Relaxed crystal structures

GdGe17Si6O47F (P1), relaxed in r2SCAN:
{"group": "P1", "cell": {"a": 9.867, "b": 10.097, "c": 11.247, "alpha": 90.37, "beta": 90.62, "gamma": 119.2}, "sites": [["Gd", "1a", 0.3256, 0.5199, 0.358], ["F", "1a", 0.5293, 0.6989, 0.2567], ["Ge", "1a", 0.2665, -0.0149, 0.3392], ["Ge", "1a", 0.2661, -0.0046, 0.8335], ["Ge", "1a", 1.0214, 0.2936, 0.1616], ["Ge", "1a", 0.0041, 0.2684, 0.6619], ["Ge", "1a", 0.7451, 0.7424, -0.0158], ["Ge", "1a", 0.732, 0.7575, 0.4903], ["Ge", "1a", 0.2299, 0.7291, 0.007], ["Ge", "1a", 0.2094, 0.7227, 0.5164], ["Ge", "1a", 0.2809, 0.498, 0.8376], ["Ge", "1a", 0.5429, 0.8254, 0.1418], ["Ge", "1a", 0.4943, 0.7769, 0.6694], ["Ge", "1a", 0.7313, 0.239, 0.4936], ["Ge", "1a", 0.7352, 0.2309, 0.9942], ["Ge", "1a", 0.4898, 0.251, 0.1667], ["Ge", "1a", 0.4893, 0.2524, 0.6667], ["Ge", "1a", 0.7621, 0.5104, 0.3268], ["Ge", "1a", 0.766, 0.4979, 0.8238], ["Si", "1a", 0.7997, 0.0317, 0.3253], ["Si", "1a", 0.7819, 0.0053, 0.8279], ["Si", "1a", -0.0016, 0.7735, 0.1663], ["Si", "1a", -0.0148, 0.7768, 0.6679], ["Si", "1a", 0.2265, 0.2265, -0.0018], ["Si", "1a", 0.2181, 0.1976, 0.5056], ["O", "1a", 0.0541, 0.7037, 0.0583], ["O", "1a", 0.0344, 0.714, 0.5527], ["O", "1a", 0.3094, 0.3122, 0.4028], ["O", "1a", 0.3089, 0.3532, 0.8948], ["O", "1a", 0.686, 0.9881, 0.2061], ["O", "1a", 0.6517, 0.944, 0.7215], ["O", "1a", 0.7196, 0.0764, 0.4316], ["O", "1a", 0.7186, 0.06, 0.9416], ["O", "1a", 0.3359, 0.2743, 0.1173], ["O", "1a", 0.3183, 0.2519, 0.6308], ["O", "1a", 0.9348, 0.6563, 0.2757], ["O", "1a", 0.9333, 0.6539, 0.7744], ["O", "1a", 0.0623, 0.2104, 0.0387], ["O", "1a", 0.0545, 0.1908, 0.5425], ["O", "1a", 0.8145, 0.8884, 0.3764], ["O", "1a", 0.8202, 0.8731, 0.8712], ["O", "1a", 0.1388, 0.9318, 0.2168], ["O", "1a", 0.1272, 0.9336, 0.7193], ["O", "1a", 0.1871, 0.0304, 0.4609], ["O", "1a", 0.1993, 0.0645, 0.9475], ["O", "1a", 0.8618, 0.8027, 0.1118], ["O", "1a", 0.8439, 0.804, 0.62], ["O", "1a", 0.9641, 0.1651, 0.2815], ["O", "1a", 0.942, 0.1403, 0.7786], ["O", "1a", 0.1711, 0.4625, 0.2083], ["O", "1a", 0.1464, 0.4396, 0.7215], ["O", "1a", 0.5697, 0.7354, 0.0219], ["O", "1a", 0.546, 0.7266, 0.5311], ["O", "1a", 0.2913, 0.8341, 0.3884], ["O", "1a", 0.2967, 0.8508, 0.8871], ["O", "1a", 0.4448, 0.1253, 0.2848], ["O", "1a", 0.4499, 0.1298, 0.7857], ["O", "1a", 0.6793, 0.5778, 0.4318], ["O", "1a", 0.6977, 0.5591, 0.9434], ["O", "1a", 0.8599, 0.3109, 0.1156], ["O", "1a", 0.8528, 0.3008, 0.6185], ["O", "1a", 0.1869, 0.548, 0.487], ["O", "1a", 0.2115, 0.5584, 0.9572], ["O", "1a", 0.4547, 0.6382, 0.777], ["O", "1a", 0.3641, 0.8144, 0.1268], ["O", "1a", 0.342, 0.8118, 0.6368], ["O", "1a", 0.551, 0.1874, 0.0437], ["O", "1a", 0.5455, 0.1918, 0.5398], ["O", "1a", 0.6268, 0.435, 0.2107], ["O", "1a", 0.6323, 0.4355, 0.7059], ["O", "1a", 0.8057, 0.3778, 0.3857], ["O", "1a", 0.8017, 0.3556, 0.8743]]}

MnGe16MoSi6O48 (P1), relaxed in r2SCAN:
{"group": "P1", "cell": {"a": 9.942, "b": 9.922, "c": 11.264, "alpha": 90.73, "beta": 89.36, "gamma": 119.55}, "sites": [["Mn", "1a", 0.9642, 0.251, 0.1661], ["Mo", "1a", 0.2728, 0.5023, 0.3299], ["Ge", "1a", 0.2679, -0.0038, 0.3333], ["Ge", "1a", 0.2712, 0.0027, 0.8338], ["Ge", "1a", -0.0006, 0.2762, 0.6672], ["Ge", "1a", 0.739, 0.7374, -0.0044], ["Ge", "1a", 0.7297, 0.724, 0.5004], ["Ge", "1a", 0.2385, 0.7398, 0.0071], ["Ge", "1a", 0.2329, 0.7381, 0.5119], ["Ge", "1a", 0.2705, 0.4955, 0.8425], ["Ge", "1a", 0.5225, 0.7973, 0.1667], ["Ge", "1a", 0.5031, 0.7696, 0.6745], ["Ge", "1a", 0.7328, 0.2265, 0.4898], ["Ge", "1a", 0.7207, 0.2336, 0.9837], ["Ge", "1a", 0.4844, 0.2669, 0.1563], ["Ge", "1a", 0.4982, 0.27, 0.6582], ["Ge", "1a", 0.7647, 0.4933, 0.3206], ["Ge", "1a", 0.7683, 0.5038, 0.8186], ["Si", "1a", 0.7924, 1.0012, 0.3386], ["Si", "1a", 0.7761, 0.0036, 0.8333], ["Si", "1a", -0.0017, 0.7721, 0.1665], ["Si", "1a", -0.0005, 0.7803, 0.6676], ["Si", "1a", 0.2089, 0.218, 1.0018], ["Si", "1a", 0.2223, 0.2189, 0.5032], ["O", "1a", 0.0614, 0.7144, 0.0546], ["O", "1a", 0.056, 0.7164, 0.5547], ["O", "1a", 0.2911, 0.3376, 0.3903], ["O", "1a", 0.2835, 0.3367, 0.8894], ["O", "1a", 0.6774, 0.964, 0.2229], ["O", "1a", 0.6568, 0.9433, 0.7222], ["O", "1a", 0.7179, 0.05, 0.4501], ["O", "1a", 0.7032, 0.0548, 0.9433], ["O", "1a", 0.3279, 0.2896, 0.1155], ["O", "1a", 0.3423, 0.2888, 0.6126], ["O", "1a", 0.9394, 0.6455, 0.2724], ["O", "1a", 0.9453, 0.6569, 0.7754], ["O", "1a", 0.0418, 0.188, 0.0418], ["O", "1a", 0.0608, 0.2019, 0.5503], ["O", "1a", 0.7982, 0.8481, 0.3795], ["O", "1a", 0.8102, 0.8688, 0.8795], ["O", "1a", 0.1335, 0.934, 0.2199], ["O", "1a", 0.1382, 0.9431, 0.7174], ["O", "1a", 0.1998, 0.0542, 0.4562], ["O", "1a", 0.2008, 0.0575, 0.956], ["O", "1a", 0.8608, 0.7991, 0.1177], ["O", "1a", 0.8577, 0.8009, 0.6192], ["O", "1a", 0.9582, 0.1373, 0.2969], ["O", "1a", 0.9362, 0.1455, 0.7835], ["O", "1a", 0.1234, 0.4576, 0.2324], ["O", "1a", 0.1442, 0.4524, 0.7231], ["O", "1a", 0.5619, 0.7142, 0.0447], ["O", "1a", 0.5503, 0.6958, 0.5487], ["O", "1a", 0.3031, 0.8503, 0.3839], ["O", "1a", 0.3049, 0.8551, 0.881], ["O", "1a", 0.4418, 0.1427, 0.2773], ["O", "1a", 0.4481, 0.1474, 0.7798], ["O", "1a", 0.7005, 0.5449, 0.4498], ["O", "1a", 0.7013, 0.5557, 0.9454], ["O", "1a", 0.85, 0.3262, 0.0966], ["O", "1a", 0.8607, 0.3146, 0.6076], ["O", "1a", 0.2063, 0.555, 0.4699], ["O", "1a", 0.2114, 0.5581, 0.9681], ["O", "1a", 0.4644, 0.6617, 0.2848], ["O", "1a", 0.4506, 0.6391, 0.7914], ["O", "1a", 0.3673, 0.8219, 0.127], ["O", "1a", 0.3593, 0.8112, 0.631], ["O", "1a", 0.5371, 0.1968, 0.0317], ["O", "1a", 0.5518, 0.1935, 0.5378], ["O", "1a", 0.6296, 0.4469, 0.2075], ["O", "1a", 0.6397, 0.4557, 0.7005], ["O", "1a", 0.7957, 0.3415, 0.3621], ["O", "1a", 0.7857, 0.3437, 0.8538]]}

FeGe16Si6O44(PO4) (P1), relaxed in r2SCAN:
{"group": "P1", "cell": {"a": 10.003, "b": 9.885, "c": 11.185, "alpha": 90, "beta": 89.84, "gamma": 119.9}, "sites": [["Fe", "1a", 0.9969, 0.2725, 0.1695], ["P", "1a", 0.2703, 0.5072, 0.3423], ["Ge", "1a", 0.2716, 0.0087, 0.3281], ["Ge", "1a", 0.2723, 0.0005, 0.8313], ["Ge", "1a", -0.0031, 0.274, 0.6694], ["Ge", "1a", 0.7287, 0.7272, 0.003], ["Ge", "1a", 0.7283, 0.7195, 0.5027], ["Ge", "1a", 0.2278, 0.7301, 0.0068], ["Ge", "1a", 0.2365, 0.7411, 0.5068], ["Ge", "1a", 0.2682, 0.4957, 0.8414], ["Ge", "1a", 0.499, 0.7705, 0.1762], ["Ge", "1a", 0.5065, 0.7725, 0.6761], ["Ge", "1a", 0.7284, 0.2232, 0.4927], ["Ge", "1a", 0.73, 0.2315, 0.9936], ["Ge", "1a", 0.4977, 0.2751, 0.1519], ["Ge", "1a", 0.4991, 0.2751, 0.6559], ["Ge", "1a", 0.7708, 0.4963, 0.3229], ["Ge", "1a", 0.7713, 0.5017, 0.8244], ["Si", "1a", 0.775, 0.9939, 0.3392], ["Si", "1a", 0.7763, 0.0009, 0.8363], ["Si", "1a", -0.0008, 0.7752, 0.1665], ["Si", "1a", 0.0032, 0.7749, 0.6659], ["Si", "1a", 0.2194, 0.2211, 0.9966], ["Si", "1a", 0.2248, 0.2368, 0.4985], ["O", "1a", 0.0537, 0.7096, 0.0542], ["O", "1a", 0.0577, 0.7051, 0.5551], ["O", "1a", 0.2887, 0.37, 0.3893], ["O", "1a", 0.2895, 0.3384, 0.8811], ["O", "1a", 0.6485, 0.9408, 0.2309], ["O", "1a", 0.6588, 0.9487, 0.723], ["O", "1a", 0.7064, 0.0433, 0.454], ["O", "1a", 0.7094, 0.0531, 0.9483], ["O", "1a", 0.3419, 0.2935, 0.1074], ["O", "1a", 0.3506, 0.3033, 0.6045], ["O", "1a", 0.9463, 0.6539, 0.2784], ["O", "1a", 0.948, 0.6562, 0.7788], ["O", "1a", 0.0598, 0.2014, 0.0417], ["O", "1a", 0.0629, 0.2105, 0.5488], ["O", "1a", 0.7897, 0.8443, 0.3806], ["O", "1a", 0.7961, 0.8562, 0.8825], ["O", "1a", 0.1391, 0.9408, 0.2126], ["O", "1a", 0.1448, 0.9404, 0.7103], ["O", "1a", 0.2025, 0.0771, 0.4426], ["O", "1a", 0.2004, 0.0555, 0.9515], ["O", "1a", 0.8598, 0.8, 0.1199], ["O", "1a", 0.8648, 0.7993, 0.6164], ["O", "1a", 0.9359, 0.1321, 0.2936], ["O", "1a", 0.94, 0.1398, 0.7858], ["O", "1a", 0.159, 0.462, 0.2408], ["O", "1a", 0.145, 0.4539, 0.719], ["O", "1a", 0.55, 0.6896, 0.0594], ["O", "1a", 0.5522, 0.6897, 0.5566], ["O", "1a", 0.3049, 0.8633, 0.384], ["O", "1a", 0.3025, 0.8508, 0.8818], ["O", "1a", 0.4494, 0.1536, 0.2775], ["O", "1a", 0.4476, 0.1498, 0.7782], ["O", "1a", 0.6982, 0.5405, 0.4508], ["O", "1a", 0.6984, 0.5486, 0.9498], ["O", "1a", 0.8468, 0.3132, 0.1153], ["O", "1a", 0.8528, 0.3062, 0.6142], ["O", "1a", 0.2167, 0.5625, 0.4532], ["O", "1a", 0.1977, 0.5472, 0.9662], ["O", "1a", 0.4324, 0.6366, 0.3012], ["O", "1a", 0.4489, 0.6472, 0.7987], ["O", "1a", 0.3534, 0.8043, 0.1291], ["O", "1a", 0.3621, 0.809, 0.6265], ["O", "1a", 0.5447, 0.1953, 0.0313], ["O", "1a", 0.5487, 0.1945, 0.5368], ["O", "1a", 0.6435, 0.4553, 0.2038], ["O", "1a", 0.6458, 0.4566, 0.7032], ["O", "1a", 0.8018, 0.3456, 0.3681], ["O", "1a", 0.7994, 0.3484, 0.8646]]}

FeGe16Si6O44(PO4) (C2), relaxed in r2SCAN:
{"group": "C2", "cell": {"a": 17.214, "b": 9.965, "c": 11.158, "beta": 90.03}, "sites": [["Fe", "2a", 0, 0.2755, 0], ["P", "2b", 0, 0.2617, 0.5], ["Si", "2a", 0, 0.7755, 0], ["Si", "2b", 0, 0.7804, 0.5], ["Si", "4c", 0.3918, 0.6079, 0.1676], ["Si", "4c", 0.3861, 0.6145, 0.6647], ["Ge", "4c", 0.1336, 0.8698, 0.1671], ["Ge", "4c", 0.1362, 0.8615, 0.6671], ["Ge", "4c", 0.1139, 0.6132, 0.8406], ["Ge", "4c", 0.1125, 0.6202, 0.3394], ["Ge", "4c", 0.1363, 0.37, 0.1718], ["Ge", "4c", 0.1326, 0.3544, 0.6756], ["Ge", "4c", 0.2533, 0.5222, 0.009], ["Ge", "4c", 0.2484, 0.5205, 0.5036], ["O", "4c", 0.0267, 0.6827, 0.8875], ["O", "4c", 0.0246, 0.6865, 0.387], ["O", "4c", 0.143, 0.2057, 0.2263], ["O", "4c", 0.146, 0.1901, 0.7176], ["O", "4c", 0.3317, 0.6188, 0.0546], ["O", "4c", 0.3254, 0.6172, 0.5544], ["O", "4c", 0.0265, 0.1697, 0.8685], ["O", "4c", 0.0322, 0.1722, 0.3992], ["O", "4c", 0.4001, 0.4534, 0.2136], ["O", "4c", 0.403, 0.4648, 0.7131], ["O", "4c", 0.0696, 0.8713, 0.0472], ["O", "4c", 0.0714, 0.8731, 0.5463], ["O", "4c", 0.0796, 0.3889, 0.0477], ["O", "4c", 0.0633, 0.3525, 0.5526], ["O", "4c", 0.2765, 0.4282, 0.881], ["O", "4c", 0.2741, 0.4203, 0.3828], ["O", "4c", 0.1508, 0.7077, 0.2184], ["O", "4c", 0.1511, 0.6975, 0.7155], ["O", "4c", 0.0998, 0.4539, 0.299], ["O", "4c", 0.0928, 0.4515, 0.7882], ["O", "4c", 0.2302, 0.4224, 0.1326], ["O", "4c", 0.2194, 0.4142, 0.6198], ["O", "4c", 0.1785, 0.6273, 0.9604], ["O", "4c", 0.1753, 0.631, 0.4624]]}

FeGe16Si6O44(PO4) (C2), relaxed in HSEsol:
{"group": "C2", "cell": {"a": 17.246, "b": 9.979, "c": 11.112, "beta": 90}, "sites": [["Fe", "2a", 0, 0.2752, 0], ["P", "2b", 0, 0.2602, 0.5], ["Si", "2a", 0, 0.7745, 0], ["Si", "2b", 0, 0.7791, 0.5], ["Si", "4c", 0.3907, 0.6088, 0.1675], ["Si", "4c", 0.3857, 0.6145, 0.6647], ["Ge", "4c", 0.133, 0.8703, 0.1667], ["Ge", "4c", 0.1357, 0.862, 0.6673], ["Ge", "4c", 0.1139, 0.6132, 0.8403], ["Ge", "4c", 0.1133, 0.621, 0.3393], ["Ge", "4c", 0.1359, 0.3703, 0.1721], ["Ge", "4c", 0.1319, 0.3548, 0.6753], ["Ge", "4c", 0.253, 0.5212, 0.0089], ["Ge", "4c", 0.2484, 0.5197, 0.5031], ["O", "4c", 0.0277, 0.6823, 0.8883], ["O", "4c", 0.0262, 0.6856, 0.3881], ["O", "4c", 0.1424, 0.2077, 0.2277], ["O", "4c", 0.1461, 0.1924, 0.7183], ["O", "4c", 0.3301, 0.6176, 0.0556], ["O", "4c", 0.3248, 0.6146, 0.5554], ["O", "4c", 0.0285, 0.1705, 0.8702], ["O", "4c", 0.0334, 0.1713, 0.4005], ["O", "4c", 0.3992, 0.4558, 0.2145], ["O", "4c", 0.4027, 0.4664, 0.7147], ["O", "4c", 0.069, 0.8696, 0.048], ["O", "4c", 0.0706, 0.871, 0.5478], ["O", "4c", 0.0789, 0.3866, 0.0492], ["O", "4c", 0.0622, 0.3502, 0.5543], ["O", "4c", 0.2781, 0.4282, 0.8823], ["O", "4c", 0.2757, 0.42, 0.3839], ["O", "4c", 0.15, 0.7101, 0.2191], ["O", "4c", 0.15, 0.6996, 0.7167], ["O", "4c", 0.1012, 0.4562, 0.2982], ["O", "4c", 0.0934, 0.4533, 0.7868], ["O", "4c", 0.2288, 0.4222, 0.1315], ["O", "4c", 0.2172, 0.4151, 0.6179], ["O", "4c", 0.1784, 0.6237, 0.9591], ["O", "4c", 0.1767, 0.6301, 0.4605]]}
